Relaxed structures from a DFT study of N on O's site in a stack of monoclinic HfO2(010) between TiN(001) electrodes with 7.5 more O per nm²

They can include metastable forms and reference structures, such as a clean host or a free molecule. Learned potentials proposed many of the starting structures, and made any amorphous part.

A periodic cell (Hf56N61O127Ti60), relaxed in r2SCAN:
304
Lattice="10.59 0 0 3.6134 10.0883 0 0.1705 -0.6816 30.7804" pbc="T T T"
Ti 1.541 4.27 0.028
Ti 3.848 5.992 0.03
Ti 12.716 8.503 0.032
N 8.257 7.248 0.144
Ti 3.263 1.745 0.156
N 10.057 4.862 0.203
N 5.92 5.516 0.225
N 12.396 6.398 0.246
N 10.678 8.912 0.248
N 9.56 0.387 0.332
N 5.269 1.46 0.343
N 1.189 2.184 0.312
N 7.53 3.116 0.33
N 3.557 3.875 0.291
N 4.228 7.994 0.332
N 6.548 9.716 0.339
Ti 9.988 4.744 2.13
Ti 8.285 7.248 2.096
N 7.359 0.939 2.245
Ti 7.655 3.043 2.225
Ti 10.621 8.931 2.241
Ti 9.421 0.519 2.271
Ti 5.306 1.36 2.328
N 3.225 1.774 2.336
Ti 1.139 2.204 2.296
N 12.056 4.302 2.26
N 7.978 5.168 2.284
Ti 5.943 5.562 2.254
N 3.864 5.968 2.295
Ti 12.369 6.399 2.303
N 12.706 8.495 2.312
N 8.606 9.325 2.343
Ti 6.559 9.714 2.32
N 0.888 0.073 2.36
N 9.702 2.634 2.385
N 5.599 3.478 2.38
Ti 3.571 3.883 2.356
N 10.312 6.83 2.364
N 6.259 7.629 2.368
Ti 4.204 8.063 2.358
Ti 3.238 1.77 4.448
Ti 12.03 4.33 4.42
N 10.011 4.732 4.425
Ti 10.315 6.806 4.441
N 4.177 8.069 4.449
Ti 12.67 8.48 4.438
N 10.65 8.917 4.444
Ti 0.856 0.09 4.481
N 9.399 0.517 4.456
Ti 7.355 0.956 4.457
N 5.298 1.358 4.462
N 1.166 2.2 4.457
Ti 9.695 2.662 4.456
N 7.661 3.052 4.49
Ti 5.622 3.46 4.481
N 3.532 3.878 4.461
Ti 8.002 5.117 4.472
N 5.93 5.551 4.458
Ti 3.846 5.98 4.454
N 12.368 6.405 4.459
N 8.293 7.235 4.476
Ti 6.276 7.634 4.478
Ti 8.626 9.323 4.46
N 6.552 9.748 4.458
Ti 4.149 8.021 6.516
N 12.699 8.494 6.523
N 8.616 9.343 6.539
Ti 6.607 9.744 6.545
N 0.889 0.07 6.571
Ti 9.391 0.507 6.642
Ti 5.281 1.363 6.615
N 3.218 1.785 6.551
Ti 1.144 2.266 6.641
N 9.706 2.641 6.555
N 5.593 3.47 6.607
Ti 3.486 3.896 6.587
N 12.023 4.325 6.555
N 7.988 5.154 6.553
N 3.833 5.968 6.601
N 10.317 6.821 6.618
N 6.257 7.633 6.615
N 7.357 0.949 6.667
Ti 7.703 3.03 6.721
Ti 5.945 5.55 6.651
Ti 12.335 6.413 6.685
Ti 8.321 7.24 6.743
Ti 10.652 8.945 6.699
Ti 10.005 4.731 6.943
Ti 0.992 -0.149 8.603
N 9.441 0.296 8.587
N 5.17 1.435 8.578
N 1.226 2.18 8.594
N 3.477 3.931 8.602
N 5.807 5.589 8.605
N 4.203 8.015 8.624
N 10.654 8.94 8.635
N 6.576 9.695 8.604
N 7.565 3.039 8.717
N 12.395 6.547 8.662
N 8.29 7.429 8.712
N 9.987 4.919 8.81
Ti 5.521 3.432 8.868
Ti 3.861 5.978 8.867
Ti 6.28 7.614 8.952
Ti 7.438 0.935 9.102
Ti 3.191 1.758 9.214
Ti 10.202 6.919 9.321
Ti 12.69 8.425 9.312
Ti 8.502 9.598 9.462
Ti 12.155 4.041 9.566
Ti 8.128 4.663 9.79
Ti 10.322 1.684 9.962
N 0.896 0.439 10.472
O 6.352 0.416 10.518
O 3.75 0.74 10.74
O 2.745 2.992 10.687
O 5.522 3.328 10.652
O 8.609 1.16 10.752
O 3.912 5.897 10.812
O 11.3 7.85 10.795
O 6.059 7.943 10.819
O 10.906 3.156 10.902
O 9.322 6.157 10.945
O 11.981 5.319 11.007
O 6.882 5.549 10.974
O 13.628 8.399 11.018
O 8.58 8.583 11.096
O 8.565 3.694 11.218
Hf 4.818 9.11 11.926
Hf 5.153 4.794 11.962
Hf 10.308 4.74 12.073
Hf 12.886 6.81 12.129
Hf 10.258 9.182 12.051
Hf 7.62 7.033 12.163
Hf 3.099 1.871 12.348
Hf 8.34 2.06 12.527
O 1.545 0.74 13.04
O 6.831 0.831 13.115
O 4.499 3.243 13.259
O 6.141 5.95 13.289
O 3.525 5.667 13.413
O 11.43 5.864 13.369
O 3.714 8.206 13.443
O 11.69 8.348 13.399
O 6.387 8.404 13.404
O 1.92 3.18 13.513
O 9.807 3.273 13.499
O 8.786 5.72 13.493
O 9.056 8.267 13.498
O 9.473 0.789 13.644
O 7.127 3.312 13.583
O 4.179 0.78 13.705
Hf 11.115 1.91 14.438
Hf 5.735 1.964 14.473
Hf 4.983 6.995 14.541
Hf 10.27 6.979 14.572
Hf 3.109 4.186 14.867
Hf 7.634 9.237 14.907
Hf 12.931 9.228 14.886
Hf 8.415 4.215 14.966
O 0.435 0.198 15.584
O 5.717 0.238 15.628
O 4.779 5.285 15.648
O 10.05 5.311 15.732
O 1.69 2.815 16.004
O 4.329 2.822 15.956
O 6.982 2.83 16.037
O 9.643 2.816 16.028
O 3.535 7.853 16.042
O 6.193 7.886 15.976
O 11.497 7.894 15.976
O 8.834 7.863 16.065
O 8.373 0.244 16.343
O 2.152 5.312 16.269
O 7.43 5.341 16.312
O 3.065 0.239 16.358
Hf 5.768 4.229 17.066
Hf 11.076 4.198 17.073
Hf 4.96 9.265 17.073
Hf 10.264 9.278 17.074
Hf 3.081 1.951 17.486
Hf 8.382 1.952 17.501
Hf 7.557 7.008 17.523
Hf 12.849 6.983 17.503
O 1.367 0.896 18.178
O 6.675 0.889 18.202
O 5.847 5.935 18.217
O 11.159 5.919 18.22
O 4.509 3.335 18.512
O 9.807 3.338 18.546
O 1.869 3.342 18.619
O 7.159 3.351 18.629
O 3.691 8.382 18.557
O 6.341 8.393 18.611
O 8.991 8.394 18.565
O 11.642 8.378 18.611
O 3.206 5.92 18.939
O 8.499 5.927 18.947
O 4.011 0.898 18.97
O 9.31 0.886 18.974
Hf 11.025 1.949 19.654
Hf 5.732 1.959 19.652
Hf 4.906 7.003 19.657
Hf 10.208 6.999 19.653
Hf 3.136 4.216 20.087
Hf 8.431 4.215 20.092
Hf 7.612 9.267 20.088
Hf 12.903 9.258 20.092
O 0.425 0.226 20.768
O 5.712 0.242 20.779
O 4.84 5.295 20.802
O 10.137 5.293 20.803
O 1.705 2.827 21.131
O 6.996 2.831 21.14
O 6.177 7.87 21.122
O 11.472 7.867 21.132
O 4.352 2.831 21.177
O 9.647 2.82 21.179
O 3.534 7.879 21.225
O 8.83 7.882 21.206
O 2.194 5.288 21.524
O 7.481 5.295 21.527
O 3.061 0.23 21.559
O 8.356 0.229 21.559
Hf 5.788 4.226 22.234
Hf 11.079 4.212 22.224
Hf 4.96 9.26 22.254
Hf 10.253 9.265 22.253
Hf 3.084 1.946 22.661
Hf 8.373 1.942 22.673
Hf 7.564 7.018 22.668
Hf 12.857 7.001 22.68
O 1.36 0.885 23.377
O 6.653 0.883 23.401
O 5.909 5.895 23.473
O 11.209 5.877 23.451
O 9.798 3.348 23.672
O 4.509 3.351 23.684
O 6.357 8.4 23.732
O 8.999 8.399 23.739
O 1.849 3.319 23.761
O 7.135 3.32 23.766
O 3.704 8.399 23.78
O 11.646 8.382 23.761
O 8.598 5.921 24.016
O 4.008 0.913 24.143
O 9.286 0.888 24.142
O 3.288 5.925 24.051
Hf 10.99 1.959 24.826
Hf 4.936 7.03 24.845
Hf 10.234 7.002 24.817
Hf 5.696 1.969 24.854
Hf 3.071 4.23 25.166
Hf 8.344 4.266 25.165
Hf 7.564 9.298 25.298
Hf 12.877 9.268 25.318
O 10.855 0.334 26.048
O 5.582 0.319 26.11
O 9.545 2.951 26.221
O 6.169 7.996 26.214
O 1.629 2.802 26.332
O 6.899 2.884 26.33
O 4.308 3.009 26.275
O 9.828 5.496 26.261
O 4.505 5.553 26.286
O 8.849 7.942 26.294
O 11.521 7.877 26.258
O 7.199 5.35 26.393
O 12.471 5.256 26.391
O 3.569 7.974 26.451
O 8.165 0.287 26.691
O 2.903 0.383 26.655
Hf 10.271 9.12 27.335
Hf 5.017 9.286 27.347
Hf 10.982 4.163 27.516
Hf 5.703 4.413 27.58
Hf 8.302 2.083 27.669
Hf 2.794 6.48 27.719
Hf 8.283 6.521 27.729
Hf 3.159 2.126 27.786
O 10.014 2.636 28.611
O 11.644 5.714 28.633
O 4.909 2.824 28.713
O 6.581 5.93 28.7
O 9.93 7.498 28.74
O 9.221 5.056 28.841
O 0.595 0.292 28.927
O 1.91 3.304 28.904
O 7.242 3.419 28.905
O 4.019 5.367 28.889
O 7.647 8.145 28.888
O 12.966 7.943 29.033
O 5.224 8.171 29.038
O 6.284 -0.151 29.111
O 3.262 0.759 29.189
O 8.492 0.814 29.241
Ti 10.226 1.39 30.012
Ti 10.555 6.135 30.127
Ti 6.397 7.06 30.245
Ti 8.848 8.615 30.204
Ti 8.18 4.366 30.41
Ti 5.734 2.856 30.462
Ti 4.789 9.269 30.546
Ti 7.429 0.324 30.696

A periodic cell (Hf56N61O127Ti60), relaxed in r2SCAN:
304
Lattice="10.59 0 0 3.6134 10.0883 0 0.1705 -0.6816 30.7804" pbc="T T T"
Ti 1.621 4.253 0.023
Ti 12.811 8.485 0.04
Ti 3.94 5.97 0.059
Ti 3.345 1.736 0.166
N 10.148 4.832 0.216
N 6.006 5.48 0.246
N 8.336 7.245 0.162
N 9.635 0.38 0.338
N 1.267 2.174 0.322
N 7.644 3.092 0.328
N 3.639 3.861 0.296
N 12.488 6.381 0.268
N 4.315 7.989 0.34
N 10.756 8.892 0.254
N 5.357 1.44 0.356
N 6.631 9.712 0.351
Ti 10.079 4.728 2.135
Ti 8.377 7.232 2.103
Ti 7.752 3.017 2.238
Ti 9.509 0.495 2.295
N 7.452 0.916 2.26
Ti 5.406 1.341 2.337
Ti 1.231 2.187 2.311
N 12.152 4.284 2.279
N 8.077 5.146 2.294
Ti 6.039 5.541 2.285
N 3.96 5.955 2.308
Ti 12.467 6.387 2.318
N 12.803 8.474 2.326
Ti 10.719 8.908 2.261
Ti 6.658 9.686 2.323
N 0.986 0.056 2.372
N 3.322 1.753 2.353
N 9.799 2.616 2.393
N 5.696 3.45 2.389
Ti 3.674 3.867 2.367
N 10.409 6.807 2.381
N 6.354 7.619 2.39
Ti 4.301 8.043 2.363
N 8.695 9.306 2.366
Ti 12.135 4.303 4.438
Ti 0.965 0.077 4.477
N 9.505 0.497 4.47
Ti 7.452 0.912 4.475
N 5.397 1.332 4.483
Ti 3.34 1.752 4.458
N 1.27 2.182 4.462
Ti 9.794 2.627 4.464
N 7.763 3.027 4.486
Ti 5.73 3.445 4.492
N 3.638 3.863 4.468
N 10.117 4.707 4.454
Ti 8.097 5.118 4.488
N 6.034 5.535 4.475
Ti 3.958 5.961 4.467
N 12.475 6.386 4.476
Ti 10.413 6.803 4.462
N 8.391 7.213 4.493
Ti 6.367 7.628 4.513
N 4.282 8.061 4.488
Ti 12.79 8.473 4.458
N 10.75 8.889 4.462
Ti 8.716 9.287 4.489
N 6.649 9.737 4.492
N 0.989 0.084 6.603
Ti 9.514 0.484 6.647
Ti 5.386 1.326 6.648
N 3.32 1.776 6.573
Ti 1.265 2.221 6.644
N 9.815 2.614 6.582
N 5.707 3.449 6.613
Ti 3.613 3.87 6.582
N 12.153 4.3 6.552
N 8.099 5.111 6.556
Ti 6.036 5.539 6.629
N 3.959 5.967 6.629
N 10.433 6.768 6.64
Ti 4.253 8.067 6.613
N 12.82 8.469 6.576
N 8.713 9.303 6.552
N 7.454 0.908 6.689
Ti 7.796 3.009 6.682
Ti 12.476 6.372 6.661
N 6.357 7.638 6.674
Ti 10.76 8.898 6.718
Ti 6.665 9.754 6.665
Ti 8.427 7.193 6.82
Ti 10.132 4.692 6.851
N 9.55 0.404 8.616
N 5.274 1.466 8.584
N 1.277 2.244 8.606
N 3.598 3.932 8.602
N 10.898 8.805 8.601
N 6.669 9.755 8.647
N 7.747 3.023 8.68
N 6.011 5.545 8.679
N 12.5 6.413 8.71
N 8.36 7.051 8.73
N 4.283 8.051 8.651
N 10.165 4.692 8.797
Ti 5.708 3.422 8.886
Ti 3.973 5.934 8.938
Ti 6.281 7.656 8.933
Ti 1.017 0.167 8.964
Ti 7.561 0.853 9.03
Ti 3.216 1.983 9.235
Ti 12.856 8.393 9.22
Ti 10.41 6.861 9.33
Ti 9.736 2.642 9.531
Ti 12.188 4.2 9.502
Ti 8.013 5.11 9.623
Ti 4.789 -0.209 9.703
O 6.538 0.307 10.475
O 8.7 1.331 10.619
N 1.469 0.563 10.658
O 2.785 3.117 10.704
O 5.641 3.303 10.657
O 3.994 0.972 10.793
O 10.941 3.12 10.846
O 3.959 5.872 10.825
O 11.317 7.822 10.828
O 6.056 7.899 10.81
O 9.343 6.179 10.893
O 8.644 3.743 10.983
O 11.966 5.338 11.027
O 13.66 8.456 10.982
O 6.914 5.504 11.088
O 8.526 8.605 11.096
Hf 4.794 9.091 11.93
Hf 5.136 4.697 12.018
Hf 10.272 4.706 12.017
Hf 10.225 9.139 12.062
Hf 12.825 6.859 12.165
Hf 7.549 7.06 12.209
Hf 2.742 1.795 12.285
Hf 8.234 2.109 12.392
O 6.711 0.854 13.014
O 1.336 0.653 13.224
O 4.325 3.225 13.246
O 6.044 5.955 13.313
O 9.653 3.275 13.433
O 6.969 3.359 13.443
O 3.42 5.654 13.416
O 11.343 5.879 13.351
O 11.613 8.339 13.398
O 6.295 8.396 13.376
O 1.725 3.17 13.48
O 8.698 5.721 13.463
O 3.597 8.194 13.454
O 8.967 8.265 13.501
O 3.985 0.789 13.642
O 9.266 0.822 13.652
Hf 5.589 1.953 14.367
Hf 10.918 1.914 14.466
Hf 4.847 6.97 14.55
Hf 10.163 6.949 14.568
Hf 2.976 4.153 14.831
Hf 8.267 4.21 14.903
Hf 12.813 9.245 14.889
Hf 7.506 9.266 14.887
O 5.59 0.242 15.565
O 4.633 5.269 15.648
O 10.837 0.226 15.656
O 9.909 5.293 15.712
O 4.204 2.806 15.932
O 6.855 2.832 15.944
O 1.56 2.81 15.993
O 9.499 2.826 15.997
O 3.419 7.852 16.044
O 6.071 7.892 15.954
O 11.378 7.894 15.962
O 8.712 7.87 16.052
O 12.613 5.308 16.239
O 2.938 0.239 16.346
O 8.221 0.243 16.329
O 7.301 5.338 16.267
Hf 5.651 4.207 17.027
Hf 10.13 9.28 17.04
Hf 10.957 4.199 17.055
Hf 4.843 9.261 17.069
Hf 2.969 1.95 17.473
Hf 8.26 1.945 17.476
Hf 7.442 6.996 17.499
Hf 12.737 6.972 17.488
O 1.27 0.887 18.185
O 6.544 0.895 18.164
O 5.735 5.921 18.19
O 11.046 5.915 18.2
O 4.403 3.327 18.495
O 9.7 3.328 18.526
O 1.76 3.342 18.606
O 7.054 3.345 18.594
O 3.585 8.374 18.555
O 6.236 8.379 18.598
O 8.882 8.389 18.551
O 11.53 8.377 18.59
O 3.099 5.913 18.928
O 8.394 5.921 18.925
O 3.905 0.892 18.959
O 9.199 0.882 18.95
Hf 10.922 1.945 19.642
Hf 5.628 1.955 19.636
Hf 4.809 6.99 19.641
Hf 10.105 7 19.636
Hf 3.041 4.205 20.071
Hf 8.336 4.208 20.069
Hf 12.805 9.248 20.071
Hf 7.517 9.257 20.069
O 5.623 0.235 20.759
O 10.914 0.223 20.759
O 4.752 5.283 20.787
O 10.047 5.285 20.782
O 1.615 2.817 21.12
O 6.907 2.827 21.118
O 6.088 7.86 21.109
O 11.383 7.86 21.113
O 4.262 2.824 21.167
O 9.554 2.819 21.168
O 3.445 7.872 21.214
O 8.741 7.877 21.195
O 2.976 0.221 21.549
O 8.267 0.225 21.545
O 7.399 5.288 21.515
O 12.7 5.28 21.515
Hf 5.708 4.22 22.219
Hf 10.996 4.208 22.207
Hf 4.876 9.254 22.235
Hf 10.169 9.262 22.235
Hf 3.009 1.933 22.656
Hf 8.297 1.933 22.663
Hf 7.485 7.007 22.661
Hf 12.781 6.989 22.67
O 1.286 0.876 23.369
O 6.576 0.878 23.389
O 11.13 5.87 23.438
O 5.832 5.886 23.463
O 4.445 3.339 23.679
O 9.733 3.339 23.666
O 6.282 8.393 23.721
O 8.924 8.395 23.732
O 11.573 8.378 23.737
O 1.783 3.315 23.754
O 7.071 3.317 23.761
O 3.631 8.393 23.77
O 8.521 5.915 24.019
O 3.934 0.91 24.149
O 9.217 0.887 24.134
O 3.215 5.917 24.052
Hf 10.933 1.956 24.822
Hf 4.868 7.029 24.833
Hf 10.166 7.003 24.802
Hf 5.641 1.966 24.856
Hf 3.019 4.209 25.159
Hf 8.295 4.247 25.161
Hf 7.499 9.285 25.294
Hf 12.815 9.258 25.299
O 10.789 0.329 26.043
O 5.516 0.314 26.11
O 9.517 2.95 26.223
O 11.451 7.888 26.224
O 6.098 7.996 26.199
O 1.6 2.792 26.326
O 6.879 2.866 26.328
O 4.276 3.005 26.276
O 4.475 5.544 26.292
O 9.803 5.488 26.261
O 8.79 7.929 26.295
O 7.186 5.341 26.413
O 12.45 5.253 26.4
O 3.507 7.958 26.442
O 8.114 0.282 26.685
O 2.846 0.363 26.675
Hf 10.223 9.118 27.32
Hf 4.944 9.277 27.343
Hf 10.971 4.162 27.517
Hf 5.694 4.416 27.593
Hf 8.301 2.064 27.673
Hf 2.824 6.433 27.729
Hf 8.304 6.492 27.743
Hf 3.164 2.097 27.789
O 10.024 2.627 28.607
O 4.94 2.802 28.701
O 11.679 5.69 28.656
O 6.603 5.927 28.718
O 9.97 7.485 28.739
O 0.653 0.333 28.943
O 1.937 3.285 28.908
O 7.259 3.402 28.918
O 9.254 5.041 28.862
O 4.068 5.342 28.9
O 7.7 8.128 28.908
O 13.05 7.912 29.042
O 5.282 8.208 29.044
O 6.344 -0.163 29.116
O 3.354 0.751 29.204
O 8.561 0.778 29.229
Ti 10.256 1.423 30.044
Ti 10.603 6.141 30.139
Ti 6.456 7.086 30.245
Ti 8.914 8.607 30.222
Ti 5.806 2.826 30.444
Ti 8.225 4.331 30.435
Ti 4.856 9.311 30.55
Ti 7.517 0.287 30.691

A periodic cell (Hf56N61O127Ti60), relaxed in r2SCAN:
304
Lattice="10.59 0 0 3.6134 10.0883 0 0.1705 -0.6816 30.7804" pbc="T T T"
Ti 3.836 5.884 0.007
Ti 12.711 8.391 0.034
Ti 3.231 1.599 0.13
Ti 1.523 4.175 0.051
N 8.253 7.14 0.134
N 10.042 4.689 0.182
N 5.898 5.341 0.219
N 12.386 6.275 0.235
N 9.483 0.315 0.341
N 1.171 2.056 0.31
N 7.55 2.956 0.315
N 3.555 3.748 0.283
N 4.2 7.893 0.308
N 10.667 8.801 0.256
N 6.509 9.637 0.328
N 5.241 1.3 0.353
Ti 9.973 4.597 2.128
Ti 8.272 7.119 2.071
Ti 7.643 2.888 2.215
N 12.05 4.15 2.234
N 7.968 5.022 2.237
Ti 5.936 5.418 2.213
Ti 10.603 8.793 2.245
Ti 9.395 0.375 2.293
N 7.338 0.797 2.27
Ti 5.291 1.197 2.309
N 3.204 1.637 2.345
Ti 1.125 2.056 2.27
Ti 3.559 3.734 2.323
N 3.852 5.828 2.267
Ti 12.355 6.274 2.292
N 10.302 6.69 2.331
N 6.242 7.486 2.315
Ti 4.187 7.922 2.323
N 12.689 8.36 2.311
N 8.586 9.189 2.333
Ti 6.535 9.587 2.321
N 4.475 10.034 2.349
N 9.69 2.489 2.384
N 5.587 3.321 2.368
N 7.648 2.904 4.445
Ti 5.583 3.294 4.45
Ti 12.031 4.179 4.383
N 9.999 4.571 4.401
Ti 7.974 4.957 4.426
N 5.921 5.386 4.404
Ti 3.86 5.807 4.423
N 12.359 6.24 4.407
Ti 10.286 6.628 4.414
N 8.273 7.079 4.432
Ti 6.258 7.493 4.411
N 4.166 7.921 4.399
N 10.629 8.762 4.422
N 6.528 9.594 4.433
Ti 0.845 -0.08 4.483
N 9.388 0.375 4.455
Ti 7.335 0.827 4.518
N 5.263 1.213 4.454
Ti 3.196 1.612 4.473
N 1.154 2.037 4.484
Ti 9.72 2.507 4.452
N 3.519 3.707 4.452
Ti 12.662 8.324 4.458
Ti 8.591 9.175 4.473
N 0.857 -0.128 6.545
N 12.012 4.163 6.454
N 7.968 4.998 6.504
Ti 12.331 6.143 6.517
N 10.294 6.63 6.496
N 6.238 7.457 6.506
Ti 4.212 7.809 6.464
N 12.666 8.315 6.544
Ti 10.565 8.738 6.546
Ti 6.58 9.538 6.513
Ti 9.369 0.427 6.58
N 7.32 0.804 6.623
Ti 5.261 1.216 6.569
N 9.709 2.501 6.564
Ti 7.673 2.924 6.589
N 5.566 3.302 6.564
Ti 3.49 3.725 6.596
Ti 5.93 5.399 6.565
N 3.834 5.78 6.556
Ti 8.248 7.042 6.631
N 8.581 9.173 6.598
N 3.184 1.607 6.657
Ti 1.135 2.12 6.785
Ti 9.978 4.575 6.872
N 4.245 7.776 8.484
Ti 12.53 8.202 8.503
N 9.31 0.164 8.583
N 7.535 2.917 8.63
N 5.873 5.379 8.575
Ti 3.867 5.915 8.65
N 12.413 6.246 8.572
N 10.607 8.59 8.599
N 6.578 9.469 8.614
Ti 4.611 9.747 8.57
Ti 7.334 0.986 8.676
N 5.272 1.193 8.682
N 1.472 2.729 8.745
N 3.627 3.788 8.658
N 8.231 7.165 8.688
N 1.073 1.525 8.802
N 9.778 4.876 8.782
Ti 5.475 3.3 8.907
Ti 8.601 9.195 8.889
Ti 3.162 1.461 9.013
Ti 10.255 6.621 9.338
Ti 6.4 7.235 9.277
Ti 7.981 4.579 9.562
Ti 1.907 4.282 10.036
Ti 9.457 0.158 10.48
O 4.126 9.362 10.474
O 7.606 0.869 10.704
O 5.776 3.434 10.687
O 8.887 9.23 10.713
O 6.877 5.831 10.75
O 11.721 5.902 10.85
O 3.883 6.291 10.807
O 2.887 1.058 10.863
O 12.184 8.562 10.942
O 6.427 8.169 10.964
O 8.608 3.881 11.147
O 9.411 6.597 11.092
O 11.396 3.461 11.153
O 3.255 3.904 11.273
O 9.989 1.451 11.504
Hf 5.043 4.934 11.825
Hf 10.279 4.896 12.044
Hf 10.4 9.39 11.96
Hf 5.309 9.505 12.024
Hf 12.934 7.008 12.213
Hf 7.671 7.121 12.246
Hf 8.33 2.198 12.384
Hf 3.033 2.294 12.502
O 6.737 0.976 13.031
O 1.534 1.023 13.191
O 6.118 6.082 13.162
O 3.838 8.442 13.152
O 11.465 6.009 13.322
O 9.095 8.428 13.342
O 4.58 3.502 13.395
O 9.818 3.46 13.488
O 3.514 5.908 13.521
O 6.484 8.536 13.495
O 11.719 8.472 13.457
O 7.204 3.42 13.606
O 8.786 5.86 13.554
O 4.134 1.023 13.722
O 1.905 3.443 13.706
O 9.255 1.066 13.923
Hf 5.79 2.137 14.47
Hf 11.043 2.118 14.536
Hf 10.289 7.128 14.549
Hf 4.999 7.165 14.482
Hf 7.696 9.449 14.943
Hf 12.921 9.432 14.937
Hf 8.46 4.308 14.978
Hf 3.19 4.379 14.975
O 0.456 0.332 15.602
O 5.794 0.371 15.601
O 10.13 5.439 15.714
O 4.88 5.467 15.656
O 4.375 2.976 16.022
O 3.559 7.977 15.966
O 6.223 8.021 15.98
O 8.859 8.006 16.023
O 11.506 8.013 16
O 1.704 2.941 16.103
O 7.02 2.946 16.061
O 9.666 2.958 16.086
O 7.494 5.447 16.345
O 3.113 0.374 16.393
O 2.206 5.447 16.355
O 8.417 0.327 16.463
Hf 5.81 4.35 17.09
Hf 11.096 4.341 17.12
Hf 4.992 9.38 17.074
Hf 10.281 9.389 17.103
Hf 3.096 2.091 17.528
Hf 7.575 7.126 17.517
Hf 12.873 7.135 17.517
Hf 8.395 2.075 17.55
O 1.388 1.001 18.202
O 6.671 1.011 18.213
O 5.877 6.053 18.232
O 11.185 6.056 18.246
O 4.53 3.454 18.549
O 3.706 8.491 18.532
O 9.827 3.448 18.58
O 6.352 8.504 18.624
O 9 8.494 18.558
O 11.645 8.504 18.64
O 1.88 3.461 18.67
O 7.172 3.466 18.655
O 4.016 1.008 19.007
O 9.314 1.002 19.021
O 3.215 6.042 18.966
O 8.51 6.036 18.964
Hf 11.044 2.041 19.681
Hf 5.738 2.057 19.681
Hf 4.919 7.1 19.667
Hf 10.213 7.098 19.678
Hf 3.157 4.324 20.11
Hf 8.449 4.319 20.114
Hf 7.62 9.362 20.103
Hf 12.913 9.357 20.116
O 0.44 0.309 20.786
O 5.727 0.325 20.794
O 4.864 5.39 20.818
O 10.153 5.384 20.822
O 6.19 7.948 21.136
O 1.721 2.9 21.16
O 4.363 2.923 21.203
O 7.011 2.91 21.158
O 9.658 2.91 21.201
O 11.483 7.944 21.153
O 3.54 7.964 21.231
O 8.834 7.97 21.219
O 7.489 5.374 21.547
O 12.792 5.367 21.546
O 3.069 0.303 21.575
O 8.359 0.304 21.576
Hf 11.088 4.278 22.243
Hf 5.798 4.297 22.254
Hf 4.97 9.323 22.27
Hf 10.257 9.331 22.272
Hf 3.095 2.014 22.678
Hf 8.384 2.013 22.689
Hf 7.571 7.089 22.686
Hf 12.867 7.071 22.695
O 1.376 0.938 23.396
O 6.666 0.938 23.422
O 11.218 5.937 23.466
O 5.916 5.957 23.491
O 4.522 3.401 23.706
O 9.809 3.4 23.69
O 6.357 8.459 23.746
O 1.854 3.377 23.771
O 7.139 3.377 23.777
O 3.712 8.448 23.79
O 9.005 8.447 23.757
O 11.645 8.438 23.773
O 8.595 5.967 24.028
O 9.298 0.932 24.14
O 3.289 5.976 24.069
O 4.014 0.958 24.155
Hf 10.994 1.996 24.835
Hf 10.231 7.034 24.831
Hf 5.699 2.003 24.869
Hf 4.937 7.075 24.866
Hf 3.08 4.271 25.175
Hf 8.351 4.307 25.179
Hf 7.557 9.336 25.316
Hf 12.877 9.302 25.322
O 5.564 0.349 26.137
O 10.839 0.373 26.071
O 9.549 2.979 26.225
O 6.162 8.032 26.23
O 1.643 2.824 26.333
O 6.91 2.902 26.337
O 4.312 3.047 26.295
O 9.824 5.52 26.272
O 4.506 5.585 26.307
O 11.519 7.893 26.266
O 8.833 7.959 26.316
O 12.461 5.277 26.392
O 7.184 5.368 26.402
O 3.56 8.006 26.463
O 8.129 0.304 26.649
O 2.876 0.418 26.641
Hf 10.262 9.121 27.333
Hf 5.001 9.32 27.373
Hf 10.988 4.149 27.529
Hf 5.708 4.397 27.59
Hf 8.32 2.067 27.656
Hf 2.812 6.471 27.713
Hf 8.284 6.507 27.75
Hf 3.164 2.129 27.79
O 10.034 2.578 28.597
O 11.652 5.696 28.636
O 4.934 2.765 28.709
O 6.586 5.888 28.729
O 9.232 5.008 28.834
O 9.927 7.464 28.752
O 1.901 3.266 28.909
O 7.262 3.366 28.912
O 4.011 5.296 28.871
O 7.641 8.112 28.914
O 0.531 0.246 28.964
O 12.963 7.902 29.048
O 5.191 8.136 29.025
O 6.3 -0.203 29.13
O 3.234 0.706 29.154
O 8.504 0.737 29.185
Ti 10.15 1.392 30.065
Ti 10.546 6.072 30.126
Ti 6.363 7.071 30.233
Ti 8.865 8.552 30.24
Ti 8.194 4.288 30.409
Ti 5.733 2.736 30.457
Ti 4.7 9.238 30.546
Ti 7.486 0.202 30.663
